Relaxed point defects in AlN (P63mc)

Each is one defect in a periodic cell, named by the atoms that it adds and removes. Nearby atoms may have rearranged, and its site needn't be the most stable one. Unless it was free, the lattice is the bulk crystal's, which may come from another functional.

N in place of one Al atom (Al53N55, charge -2), loosely relaxed in r2SCAN:
108
Lattice="9.2842 0 0 4.6421 8.0403 0 0 0 15.0829" pbc="T T T"
Al 3.082 0.009 0.004
Al 4.621 2.672 0.005
Al 9.287 5.343 0.004
Al 12.363 5.344 0.006
Al 10.827 8.035 0.004
N 9.206 1.74 0.075
Al 7.677 2.668 0.062
Al 13.887 7.993 0.062
N 1.604 2.71 1.89
N 4.622 2.672 1.897
N 9.27 5.348 1.902
N 12.364 5.344 1.897
N 6.185 5.356 1.887
N 7.721 8.031 1.902
N 10.816 8.03 1.908
N 7.616 2.728 1.966
N 4.625 7.909 1.966
Al 9.265 1.775 2.161
Al 3.073 1.796 2.496
Al 6.153 1.784 2.527
Al 10.83 4.441 2.495
Al 4.634 4.461 2.488
Al 7.715 4.47 2.524
Al 6.182 7.125 2.524
Al 9.269 7.137 2.503
Al 12.359 7.115 2.526
N 9.267 1.777 4.328
N 3.085 1.778 4.407
N 6.161 1.773 4.425
N 4.637 4.463 4.397
N 7.724 4.472 4.423
N 10.82 4.462 4.406
N 6.19 7.132 4.423
N 9.269 7.138 4.412
N 12.354 7.128 4.424
Al 1.512 0.903 4.981
Al 4.623 0.886 5.029
Al 7.745 0.898 4.985
Al 9.274 3.539 4.982
Al 3.088 3.57 5.008
Al 6.183 3.568 5.021
Al 7.73 6.249 5.041
Al 10.815 6.24 5.028
Al 4.634 6.252 5.019
N 1.535 0.893 6.901
N 4.623 0.886 6.922
N 7.723 0.887 6.899
N 3.101 3.578 6.91
N 6.185 3.571 6.92
N 9.276 3.564 6.901
N 10.815 6.243 6.922
N 4.637 6.253 6.919
N 7.73 6.251 6.938
Al 9.271 0.009 7.536
Al 1.551 2.684 7.509
Al 4.644 2.674 7.542
Al 7.735 2.668 7.537
Al 12.373 5.368 7.541
Al 10.82 8.036 7.543
Al 3.078 0.003 7.551
Al 9.276 5.346 7.55
Al 6.181 5.358 7.55
N 3.069 0.002 9.444
N 9.281 0.015 9.414
N 1.583 2.704 9.382
N 4.657 2.676 9.421
N 7.746 2.672 9.414
N 9.272 5.339 9.442
N 6.181 5.358 9.433
N 12.381 5.379 9.42
N 10.801 8.025 9.407
Al 1.52 0.94 10.02
Al 9.309 3.528 10.02
Al 3.125 3.593 10.036
Al 4.633 0.889 10.071
Al 7.716 0.882 10.097
Al 6.205 3.562 10.053
Al 7.725 6.247 10.062
Al 10.822 6.249 10.071
Al 4.638 6.275 10.053
N 7.58 0.803 11.889
N 1.538 1.075 11.894
N 9.431 3.474 11.895
N 3.208 3.639 11.904
N 6.23 3.569 11.941
N 4.659 6.292 11.942
N 4.593 0.904 11.958
N 7.726 6.248 11.958
N 10.816 6.204 11.958
Al 6.208 1.752 12.561
Al 3.076 1.888 12.576
Al 7.799 4.38 12.574
Al 10.907 4.397 12.576
Al 4.71 4.506 12.562
Al 9.286 7.147 12.574
Al 6.147 7.244 12.575
Al 12.358 7.179 12.56
N 10.136 2.276 12.676
N 3.098 1.78 14.466
N 6.157 1.782 14.472
N 7.745 4.445 14.462
N 4.65 4.471 14.469
N 10.828 4.472 14.467
N 9.272 7.139 14.48
N 12.36 7.119 14.472
N 6.175 7.164 14.463
Al 10.761 2.638 14.966
Al 6.199 5.364 15.077

N in place of one Al atom (Al53N55, charge -4), loosely relaxed in r2SCAN:
108
Lattice="9.2842 0 0 4.6421 8.0403 0 0 0 15.0829" pbc="T T T"
Al 4.677 2.654 0.043
Al 7.699 2.668 0.043
Al 6.178 5.351 0.004
Al 7.765 7.988 0.024
N 9.185 1.692 0.118
Al 13.868 7.95 0.071
N 1.608 2.661 1.909
N 4.645 2.666 1.936
N 6.176 5.342 1.902
N 9.274 5.321 1.894
N 12.351 5.317 1.885
N 7.731 7.988 1.929
N 10.817 8.017 1.91
N 7.621 2.723 1.97
N 4.619 7.879 1.98
Al 9.274 1.757 2.118
Al 3.08 1.771 2.473
Al 6.169 1.772 2.53
Al 10.826 4.39 2.463
Al 4.625 4.453 2.489
Al 7.715 4.46 2.51
Al 6.179 7.111 2.524
Al 9.279 7.106 2.493
Al 12.354 7.087 2.511
N 9.264 1.773 4.341
N 3.094 1.768 4.41
N 6.167 1.768 4.43
N 4.629 4.467 4.401
N 7.721 4.477 4.414
N 10.819 4.457 4.394
N 6.184 7.136 4.422
N 9.274 7.129 4.405
N 12.355 7.123 4.412
Al 1.513 0.908 4.984
Al 4.627 0.878 5.03
Al 7.749 0.891 4.984
Al 9.273 3.538 4.971
Al 3.082 3.562 5.005
Al 6.18 3.57 5.013
Al 10.822 6.236 5.013
Al 4.632 6.257 5.022
Al 7.723 6.256 5.029
N 1.535 0.916 6.902
N 4.626 0.896 6.919
N 7.731 0.895 6.89
N 3.09 3.588 6.907
N 6.176 3.589 6.903
N 9.271 3.588 6.885
N 4.638 6.269 6.917
N 7.714 6.28 6.908
N 10.832 6.264 6.889
Al 4.64 2.688 7.547
Al 7.725 2.682 7.523
Al 10.819 2.703 7.54
Al 9.275 5.395 7.505
Al 12.373 5.384 7.545
Al 3.074 0.024 7.573
Al 6.186 0.009 7.552
Al 9.279 0.026 7.556
Al 6.185 5.376 7.558
N 9.271 5.456 9.33
N 6.177 0.017 9.407
N 9.294 0.039 9.427
N 4.652 2.696 9.409
N 7.714 2.688 9.372
N 10.823 2.748 9.407
N 6.189 5.38 9.436
N 12.387 5.404 9.408
N 3.062 0.049 9.45
Al 3.115 3.613 10.041
Al 9.229 3.65 9.992
Al 4.641 0.911 10.091
Al 7.733 0.919 10.117
Al 1.515 0.988 10.118
Al 6.201 3.581 10.072
Al 4.641 6.295 10.076
Al 7.739 6.28 10.093
Al 10.813 6.265 10.088
N 9.101 3.962 11.695
N 7.62 0.812 11.908
N 3.214 3.636 11.867
N 10.825 6.204 11.95
N 4.657 0.912 11.971
N 1.632 0.983 11.988
N 6.168 3.593 11.953
N 4.652 6.299 11.96
N 7.654 6.375 11.976
Al 10.712 4.076 12.51
Al 7.691 4.529 12.538
Al 12.331 7.156 12.547
Al 6.249 1.778 12.564
Al 3.151 1.871 12.644
Al 4.653 4.508 12.557
Al 9.299 7.125 12.56
Al 6.138 7.267 12.609
N 1.307 2.162 12.896
N 10.807 4.374 14.446
N 6.198 1.769 14.482
N 4.641 4.447 14.482
N 7.708 4.453 14.469
N 6.171 7.148 14.507
N 9.296 7.081 14.485
N 12.349 7.075 14.479
N 3.25 1.69 14.578
Al 1.489 2.468 14.748
Al 12.317 5.275 15.049
Al 9.3 5.277 15.052
Al 10.83 8.015 15.075

N in place of one Al atom (Al53N55, charge +1, atomic moments summing to 0.7 μB), loosely relaxed in r2SCAN:
108
Lattice="9.2842 0 0 4.6421 8.0403 0 0 0 15.0829" pbc="T T T"
Al 3.105 0.015 0.005
Al 9.284 0.081 0.015
Al 7.81 2.633 0.016
Al 4.673 2.686 0.001
Al 3.118 5.377 0.001
Al 6.197 5.36 0.016
Al 9.307 5.355 0.005
Al 10.828 8.034 0.011
N 1.719 2.775 1.822
N 3.087 0.012 1.895
N 4.72 2.687 1.894
N 9.294 5.342 1.895
N 3.143 5.416 1.895
N 6.21 5.368 1.91
N 10.79 8.011 1.902
N 9.176 0.257 2.035
N 7.909 2.448 2.037
Al 6.169 1.716 2.549
Al 3.118 1.809 2.488
Al 4.657 4.471 2.513
Al 7.784 4.453 2.527
Al 10.864 4.47 2.488
Al 9.252 7.125 2.512
Al 6.203 7.191 2.527
Al 12.312 7.157 2.548
N 9.038 1.641 2.618
N 9.171 1.718 4.115
N 3.071 1.778 4.387
N 6.143 1.764 4.42
N 7.705 4.444 4.394
N 10.814 4.446 4.387
N 4.622 4.452 4.405
N 6.157 7.127 4.394
N 9.25 7.124 4.407
N 12.338 7.113 4.419
Al 1.538 0.871 4.946
Al 9.262 3.573 4.946
Al 7.651 0.841 5.013
Al 4.598 0.871 5.039
Al 3.077 3.562 5.023
Al 6.159 3.558 5.033
Al 4.616 6.231 5.033
Al 7.709 6.235 5.032
Al 10.792 6.222 5.039
N 1.509 0.895 6.848
N 9.267 3.537 6.849
N 4.621 0.883 6.925
N 7.729 0.887 6.888
N 3.081 3.565 6.917
N 6.174 3.564 6.92
N 4.627 6.244 6.92
N 7.714 6.24 6.918
N 10.813 6.238 6.925
Al 4.629 2.675 7.549
Al 7.724 2.672 7.531
Al 10.819 2.672 7.522
Al 9.267 5.342 7.533
Al 12.369 5.351 7.548
Al 7.713 8.035 7.534
Al 10.815 8.031 7.543
Al 13.914 8.033 7.532
Al 6.173 5.35 7.552
N 0.003 0.003 9.42
N 3.09 0 9.426
N 6.194 0.003 9.425
N 4.644 2.681 9.432
N 7.74 2.681 9.419
N 10.828 2.679 9.414
N 3.096 5.361 9.432
N 6.187 5.359 9.438
N 9.282 5.357 9.425
Al 1.546 0.893 10.043
Al 4.644 0.894 10.042
Al 7.739 0.895 10.042
Al 3.093 3.572 10.039
Al 6.19 3.57 10.048
Al 9.282 3.572 10.044
Al 4.64 6.255 10.048
Al 10.833 6.254 10.042
Al 7.731 6.249 10.053
N 1.564 0.896 11.944
N 4.662 0.894 11.945
N 7.754 0.903 11.945
N 3.103 3.578 11.938
N 9.295 3.584 11.945
N 10.844 6.269 11.946
N 6.201 3.574 11.954
N 4.649 6.261 11.954
N 7.738 6.253 11.971
Al 3.114 1.79 12.558
Al 6.207 1.788 12.574
Al 9.304 1.796 12.552
Al 4.648 4.468 12.564
Al 7.744 4.457 12.584
Al 10.845 4.479 12.558
Al 9.292 7.15 12.57
Al 6.186 7.155 12.584
Al 12.391 7.159 12.573
N 10.858 4.497 14.45
N 3.137 1.79 14.45
N 6.236 1.788 14.498
N 9.337 1.814 14.45
N 7.751 4.438 14.522
N 4.661 4.474 14.468
N 9.287 7.145 14.474
N 6.174 7.168 14.521
N 12.406 7.181 14.497
Al 1.597 2.705 15.079

N in place of one Al atom (Al53N55, charge -1, atomic moments summing to 0.7 μB), loosely relaxed in r2SCAN:
108
Lattice="9.2842 0 0 4.6421 8.0403 0 0 0 15.0829" pbc="T T T"
Al 3.087 0.009 0.008
Al 4.634 2.677 0.008
Al 7.711 2.654 0.036
Al 9.29 5.348 0.009
Al 12.373 5.353 0.009
Al 10.829 8.036 0.004
Al 13.892 8.027 0.037
N 1.568 2.69 1.902
N 4.625 2.675 1.898
N 7.67 2.698 1.941
N 9.273 5.35 1.9
N 12.368 5.345 1.899
N 6.185 5.356 1.888
N 4.626 7.97 1.941
N 7.724 8.033 1.9
N 10.817 8.031 1.903
Al 9.271 1.777 2.378
Al 3.079 1.79 2.503
Al 6.165 1.782 2.517
Al 10.827 4.45 2.502
Al 4.636 4.462 2.497
Al 7.723 4.464 2.515
Al 6.181 7.134 2.516
Al 9.272 7.139 2.505
Al 12.363 7.126 2.517
N 3.084 1.78 4.409
N 6.166 1.776 4.417
N 9.268 1.777 4.361
N 4.636 4.462 4.4
N 7.724 4.467 4.416
N 10.82 4.459 4.408
N 6.185 7.134 4.417
N 9.27 7.137 4.41
N 12.358 7.131 4.417
Al 1.527 0.893 5.003
Al 4.625 0.885 5.029
Al 7.731 0.89 5.004
Al 3.09 3.571 5.015
Al 6.181 3.568 5.023
Al 9.273 3.556 5.003
Al 4.633 6.249 5.023
Al 7.729 6.248 5.038
Al 10.816 6.242 5.03
N 1.531 0.891 6.912
N 4.619 0.886 6.925
N 7.719 0.884 6.906
N 3.098 3.577 6.914
N 6.18 3.569 6.922
N 9.273 3.562 6.912
N 7.726 6.249 6.94
N 10.814 6.239 6.926
N 4.633 6.25 6.921
Al 9.265 0.001 7.536
Al 1.552 2.684 7.508
Al 4.64 2.674 7.545
Al 7.726 2.665 7.536
Al 12.371 5.365 7.545
Al 10.813 8.032 7.541
Al 3.076 -0.001 7.553
Al 9.272 5.347 7.552
Al 6.177 5.355 7.551
N 9.268 0.009 9.415
N 1.58 2.702 9.384
N 4.651 2.673 9.429
N 7.735 2.665 9.414
N 6.177 5.355 9.437
N 12.375 5.375 9.429
N 10.792 8.02 9.406
N 3.058 0.002 9.456
N 9.267 5.33 9.455
Al 1.502 0.937 9.987
Al 9.297 3.514 9.987
Al 3.122 3.591 10.036
Al 6.199 3.559 10.049
Al 4.634 6.271 10.049
Al 4.63 0.886 10.064
Al 7.703 0.875 10.09
Al 7.718 6.244 10.061
Al 10.817 6.249 10.065
N 7.582 0.804 11.884
N 1.487 1.12 11.894
N 9.446 3.407 11.895
N 3.19 3.629 11.92
N 6.229 3.567 11.942
N 4.656 6.293 11.942
N 4.588 0.897 11.955
N 7.722 6.245 11.962
N 10.806 6.205 11.956
Al 6.213 1.749 12.564
Al 3.116 1.875 12.596
N 10.176 2.303 12.58
Al 7.776 4.39 12.592
Al 10.918 4.44 12.596
Al 4.707 4.504 12.566
Al 9.282 7.146 12.578
Al 6.144 7.219 12.592
Al 12.359 7.186 12.564
N 3.097 1.789 14.474
N 6.163 1.784 14.474
N 7.748 4.449 14.467
N 4.653 4.473 14.468
N 10.835 4.466 14.475
N 9.275 7.141 14.477
N 12.365 7.123 14.473
N 6.18 7.164 14.467
N 9.233 1.755 14.842
Al 10.782 2.65 15.038
Al 6.2 5.364 15.081

N in place of one Al atom (Al53N55, charge -3, atomic moments summing to 0.7 μB), loosely relaxed in r2SCAN:
108
Lattice="9.2842 0 0 4.6421 8.0403 0 0 0 15.0829" pbc="T T T"
Al 4.644 2.659 0.022
Al 6.176 5.355 0.009
Al 7.744 8.011 0.007
N 9.167 1.708 0.096
Al 7.674 2.676 0.053
Al 13.866 7.965 0.07
N 1.6 2.674 1.871
N 4.627 2.665 1.914
N 6.172 5.348 1.9
N 9.268 5.331 1.892
N 12.35 5.324 1.889
N 7.723 8.007 1.908
N 10.812 8.022 1.905
N 7.609 2.727 1.969
N 4.616 7.891 1.974
Al 9.26 1.765 2.131
Al 3.068 1.78 2.481
Al 6.155 1.776 2.53
Al 10.82 4.404 2.469
Al 4.622 4.454 2.491
Al 7.71 4.465 2.518
Al 6.176 7.119 2.525
Al 9.271 7.118 2.494
Al 12.35 7.096 2.517
N 9.263 1.776 4.333
N 3.086 1.774 4.405
N 6.161 1.771 4.428
N 4.628 4.465 4.402
N 7.72 4.477 4.419
N 10.817 4.457 4.393
N 6.183 7.137 4.424
N 9.269 7.134 4.405
N 12.351 7.125 4.417
Al 1.509 0.909 4.985
Al 4.622 0.882 5.028
Al 7.746 0.895 4.985
Al 9.271 3.54 4.977
Al 3.079 3.566 5.01
Al 6.179 3.57 5.018
Al 10.815 6.236 5.018
Al 4.63 6.256 5.023
Al 7.724 6.255 5.034
N 1.535 0.914 6.905
N 4.627 0.896 6.92
N 7.73 0.896 6.898
N 3.092 3.586 6.914
N 6.179 3.585 6.913
N 9.272 3.583 6.895
N 4.637 6.267 6.922
N 7.721 6.273 6.922
N 10.823 6.259 6.903
Al 6.185 0.007 7.546
Al 4.642 2.686 7.544
Al 7.731 2.681 7.535
Al 10.82 2.701 7.537
Al 9.275 5.379 7.529
Al 12.372 5.381 7.543
Al 3.076 0.021 7.561
Al 9.28 0.024 7.551
Al 6.184 5.372 7.555
N 3.072 0.038 9.446
N 6.181 0.006 9.406
N 9.3 0.034 9.432
N 4.655 2.692 9.414
N 7.729 2.688 9.397
N 10.833 2.735 9.415
N 6.187 5.375 9.436
N 9.271 5.416 9.379
N 12.388 5.397 9.413
Al 3.12 3.608 10.033
Al 9.252 3.617 10.033
Al 4.65 0.904 10.071
Al 7.734 0.909 10.113
Al 1.53 0.972 10.081
Al 6.202 3.577 10.067
Al 4.643 6.289 10.068
Al 7.732 6.278 10.072
Al 10.822 6.262 10.078
N 9.199 3.824 11.798
N 7.624 0.803 11.905
N 3.213 3.638 11.877
N 4.659 0.903 11.953
N 1.636 0.967 11.976
N 6.192 3.586 11.951
N 10.836 6.193 11.954
N 4.657 6.288 11.954
N 7.687 6.33 11.962
Al 10.799 4.248 12.527
Al 6.255 1.769 12.56
Al 3.173 1.881 12.589
Al 4.677 4.505 12.561
Al 7.731 4.486 12.554
Al 9.304 7.13 12.561
Al 6.15 7.218 12.605
Al 12.348 7.161 12.555
N 1.232 2.085 12.84
N 10.811 4.403 14.442
N 3.178 1.728 14.502
N 6.172 1.773 14.475
N 4.638 4.454 14.476
N 7.708 4.457 14.469
N 9.284 7.104 14.477
N 12.35 7.086 14.476
N 6.165 7.15 14.493
Al 1.461 2.527 14.824
Al 9.288 5.299 15.062
Al 12.328 5.297 15.066
Al 10.828 8.021 15.077

Al in place of one N atom (Al55N53, charge +2), loosely relaxed in r2SCAN:
108
Lattice="9.2842 0 0 4.6421 8.0403 0 0 0 15.0829" pbc="T T T"
Al 4.638 2.641 0.028
Al 3.075 5.292 0.02
Al 6.201 5.288 0.022
Al 9.278 5.338 0.026
Al 7.737 7.986 0.003
Al 10.821 7.987 0.003
Al 9.289 1.491 1.434
N 4.637 7.758 1.703
N 4.638 2.615 1.919
N 3.062 5.261 1.907
N 6.211 5.258 1.907
N 9.276 5.348 1.914
N 7.711 7.996 1.896
N 10.842 7.995 1.896
N 7.834 2.572 1.966
N 10.733 2.59 1.963
Al 3.089 1.721 2.537
Al 6.192 1.721 2.536
Al 4.638 4.412 2.532
Al 6.193 7.06 2.509
Al 9.279 7.136 2.528
Al 12.367 7.062 2.504
Al 7.774 4.461 2.599
Al 10.787 4.47 2.59
Al 9.304 2.29 3.554
N 3.052 1.826 4.424
N 6.232 1.828 4.423
N 4.634 4.46 4.42
N 6.167 7.14 4.399
N 9.282 7.213 4.431
N 12.399 7.156 4.397
N 7.64 4.64 4.476
N 10.901 4.62 4.478
Al 4.644 6.243 5.044
Al 1.579 0.818 5.065
Al 7.702 0.832 5.085
Al 4.643 0.947 5.073
Al 3.089 3.625 5.08
Al 6.188 3.632 5.08
Al 9.261 3.963 5.141
Al 7.713 6.365 5.086
Al 10.852 6.361 5.084
N 1.534 0.933 6.932
N 7.757 0.935 6.942
N 4.644 6.284 6.936
N 4.646 0.946 6.954
N 3.093 3.607 6.961
N 6.194 3.608 6.961
N 9.284 3.661 6.98
N 7.742 6.322 6.971
N 10.835 6.322 6.969
Al 9.291 0.023 7.578
Al 3.1 0.06 7.593
Al 6.194 0.058 7.596
Al 4.646 2.729 7.588
Al 7.748 2.732 7.572
Al 10.827 2.728 7.567
Al 6.197 5.399 7.572
Al 9.29 5.441 7.616
Al 12.383 5.398 7.573
N 3.099 0.029 9.47
N 6.199 0.029 9.472
N 9.292 0.018 9.461
N 4.649 2.703 9.468
N 7.746 2.698 9.459
N 10.835 2.697 9.455
N 6.199 5.379 9.453
N 9.292 5.382 9.476
N 12.384 5.379 9.454
Al 1.548 0.914 10.068
Al 4.646 0.917 10.073
Al 7.747 0.914 10.069
Al 3.097 3.589 10.061
Al 6.195 3.59 10.063
Al 9.289 3.583 10.065
Al 4.647 6.261 10.053
Al 7.743 6.268 10.055
Al 10.837 6.268 10.056
N 7.756 6.229 11.943
N 10.819 6.231 11.943
N 1.549 0.879 11.986
N 4.645 0.882 11.973
N 7.743 0.881 11.987
N 9.287 3.54 11.987
N 3.095 3.564 11.968
N 6.194 3.564 11.969
N 4.645 6.24 11.955
Al 6.216 7.104 12.525
Al 12.354 7.106 12.524
Al 3.103 1.774 12.569
Al 6.183 1.775 12.569
Al 9.287 1.757 12.575
Al 4.642 4.45 12.576
Al 7.74 4.452 12.562
Al 10.83 4.454 12.561
Al 9.285 7.126 12.568
N 6.247 7.045 14.41
N 12.318 7.049 14.409
N 3.099 1.751 14.488
N 6.182 1.751 14.488
N 4.639 4.428 14.489
N 7.75 4.43 14.474
N 10.813 4.434 14.472
N 9.281 7.112 14.473
N 9.286 1.69 14.624
Al 4.639 7.728 14.91
Al 1.627 2.702 15.046
Al 7.652 2.698 15.049

Al in place of one N atom (Al55N53, charge +4), loosely relaxed in r2SCAN:
108
Lattice="9.2842 0 0 4.6421 8.0403 0 0 0 15.0829" pbc="T T T"
Al 6.176 5.349 -0.001
Al 9.184 1.727 1.644
N 4.639 7.977 1.846
N 4.653 2.68 1.888
N 7.683 2.707 1.85
N 3.112 5.372 1.884
N 6.178 5.353 1.9
N 9.245 5.364 1.877
N 7.723 8.003 1.878
N 10.823 8.037 1.892
N 10.814 2.673 1.955
Al 3.201 1.71 2.365
Al 10.826 4.607 2.355
Al 6.193 1.777 2.487
Al 4.646 4.465 2.498
Al 7.714 4.469 2.495
Al 6.181 7.126 2.495
Al 9.277 7.141 2.478
Al 12.371 7.156 2.485
Al 10.552 2.507 3.778
N 10.784 4.333 4.35
N 2.966 1.805 4.366
N 6.172 1.787 4.395
N 4.629 4.457 4.406
N 7.689 4.47 4.408
N 6.17 7.097 4.408
N 9.262 7.13 4.391
N 12.371 7.128 4.393
Al 4.647 0.863 5.046
Al 7.722 6.241 5.046
Al 10.811 6.267 5.042
Al 7.599 0.811 5.097
Al 3.173 3.619 5.133
Al 6.163 3.569 5.061
Al 4.625 6.23 5.06
Al 1.679 0.645 5.256
Al 9.139 3.803 5.253
N 4.62 0.892 6.915
N 7.741 0.895 6.932
N 6.183 3.565 6.935
N 10.818 6.233 6.91
N 4.631 6.252 6.934
N 7.735 6.251 6.929
N 1.543 0.875 7.027
N 3.08 3.565 6.958
N 9.266 3.579 7.025
Al 4.643 2.679 7.595
Al 7.707 2.674 7.622
Al 10.83 2.68 7.627
Al 6.181 5.356 7.582
Al 9.277 5.388 7.634
Al 12.377 5.364 7.593
Al 7.758 8.019 7.634
Al 10.818 8.031 7.578
Al 13.906 8.017 7.621
N 6.188 0 9.445
N 6.188 5.36 9.449
N 4.637 2.678 9.457
N 7.729 2.675 9.479
N 10.828 2.679 9.484
N 9.281 5.362 9.481
N 12.373 5.358 9.454
N 7.735 8.039 9.481
N 13.918 8.039 9.478
Al 1.537 0.891 10.094
Al 4.639 0.894 10.076
Al 7.732 0.89 10.09
Al 3.091 3.572 10.083
Al 6.178 3.576 10.074
Al 9.277 3.566 10.092
Al 4.637 6.244 10.072
Al 7.726 6.248 10.08
Al 10.83 6.25 10.075
N 1.535 0.893 12.007
N 4.634 0.887 11.961
N 7.733 0.891 11.994
N 3.089 3.567 11.98
N 6.182 3.57 11.964
N 9.276 3.56 12.005
N 4.637 6.246 11.961
N 7.733 6.252 11.958
N 10.823 6.25 11.959
Al 3.098 1.779 12.568
Al 6.168 1.781 12.556
Al 9.27 1.776 12.579
Al 4.638 4.463 12.568
Al 7.718 4.475 12.556
Al 10.828 4.471 12.561
Al 6.186 7.125 12.556
Al 9.276 7.14 12.561
Al 12.367 7.129 12.553
N 3.095 1.77 14.504
N 6.16 1.772 14.455
N 4.635 4.46 14.479
N 7.717 4.483 14.455
N 10.821 4.472 14.494
N 6.197 7.117 14.454
N 9.279 7.141 14.466
N 12.353 7.124 14.452
N 9.272 1.776 14.68
Al 1.606 2.714 15.002
Al 7.617 2.739 15.012
Al 4.636 7.899 15.008
Al 4.644 2.682 15.063
Al 3.098 5.356 15.06
Al 9.252 5.368 15.054
Al 7.731 8 15.055
Al 10.816 8.028 15.066

Al in place of one N atom (Al55N53, charge +6), loosely relaxed in r2SCAN:
108
Lattice="9.2842 0 0 4.6421 8.0403 0 0 0 15.0829" pbc="T T T"
Al 4.637 2.674 -0.001
Al 9.28 1.669 1.546
N 3.202 5.434 1.839
N 6.069 5.438 1.839
N 4.638 7.977 1.838
N 4.636 2.674 1.912
N 7.72 8.031 1.901
N 10.838 8.032 1.901
N 7.826 2.739 2.009
N 10.728 2.739 2.01
N 9.278 5.259 1.959
Al 7.54 4.621 2.27
Al 11.018 4.619 2.276
Al 3.1 1.761 2.51
Al 6.179 1.763 2.508
Al 4.637 4.455 2.509
Al 6.17 7.184 2.489
Al 9.281 7.163 2.49
Al 12.391 7.183 2.489
Al 9.279 3.489 3.197
N 7.856 4.344 4.322
N 10.71 4.346 4.323
N 3.079 1.756 4.4
N 6.201 1.758 4.399
N 4.639 4.432 4.402
N 6.177 7.106 4.396
N 9.281 7.119 4.389
N 12.388 7.105 4.395
Al 7.738 6.264 5.023
Al 10.83 6.264 5.023
Al 4.643 0.871 5.053
Al 3.105 3.523 5.059
Al 6.179 3.524 5.059
Al 4.642 6.2 5.079
Al 1.846 0.684 5.194
Al 7.44 0.687 5.193
Al 9.283 4.154 5.517
N 4.647 0.851 6.922
N 3.081 3.536 6.916
N 6.21 3.537 6.916
N 4.646 6.218 6.938
N 7.771 6.18 6.896
N 10.807 6.182 6.898
N 1.544 0.857 6.959
N 7.749 0.858 6.956
N 9.289 3.54 7.141
Al 1.588 2.64 7.648
Al 7.708 2.641 7.647
Al 4.648 2.656 7.581
Al 3.108 5.315 7.588
Al 6.188 5.315 7.589
Al 4.648 7.983 7.612
Al 7.771 7.99 7.623
Al 10.811 7.991 7.623
Al 9.291 5.389 7.75
N 4.649 2.658 9.448
N 1.561 2.649 9.498
N 7.738 2.649 9.497
N 3.093 5.336 9.451
N 6.205 5.336 9.451
N 4.649 8.021 9.468
N 7.743 8.009 9.469
N 10.84 8.01 9.469
N 9.291 5.347 9.556
Al 1.549 0.866 10.094
Al 4.647 0.876 10.083
Al 7.745 0.866 10.095
Al 9.289 3.534 10.111
Al 3.105 3.551 10.083
Al 6.189 3.551 10.083
Al 4.647 6.224 10.064
Al 7.725 6.231 10.114
Al 10.853 6.231 10.114
N 1.545 0.881 12.002
N 4.644 0.874 11.979
N 7.744 0.882 12.002
N 9.286 3.547 12.037
N 3.093 3.557 11.979
N 6.195 3.557 11.979
N 4.644 6.236 11.958
N 7.741 6.239 11.991
N 10.831 6.239 11.991
Al 4.642 4.447 12.549
Al 6.192 7.122 12.545
Al 12.377 7.122 12.545
Al 3.104 1.771 12.562
Al 6.179 1.771 12.562
Al 9.284 1.758 12.556
Al 7.726 4.462 12.562
Al 10.842 4.462 12.562
Al 9.284 7.132 12.581
N 6.209 7.128 14.443
N 12.355 7.129 14.442
N 3.099 1.773 14.501
N 6.179 1.773 14.501
N 4.639 4.442 14.457
N 7.721 4.484 14.524
N 10.84 4.484 14.524
N 9.281 7.132 14.513
N 9.281 1.765 14.696
Al 1.625 2.724 14.975
Al 7.649 2.725 14.976
Al 3.135 5.37 15.014
Al 6.139 5.37 15.014
Al 4.639 7.869 14.979
Al 9.279 5.362 15.05
Al 7.733 8.021 15.073
Al 10.826 8.021 15.073
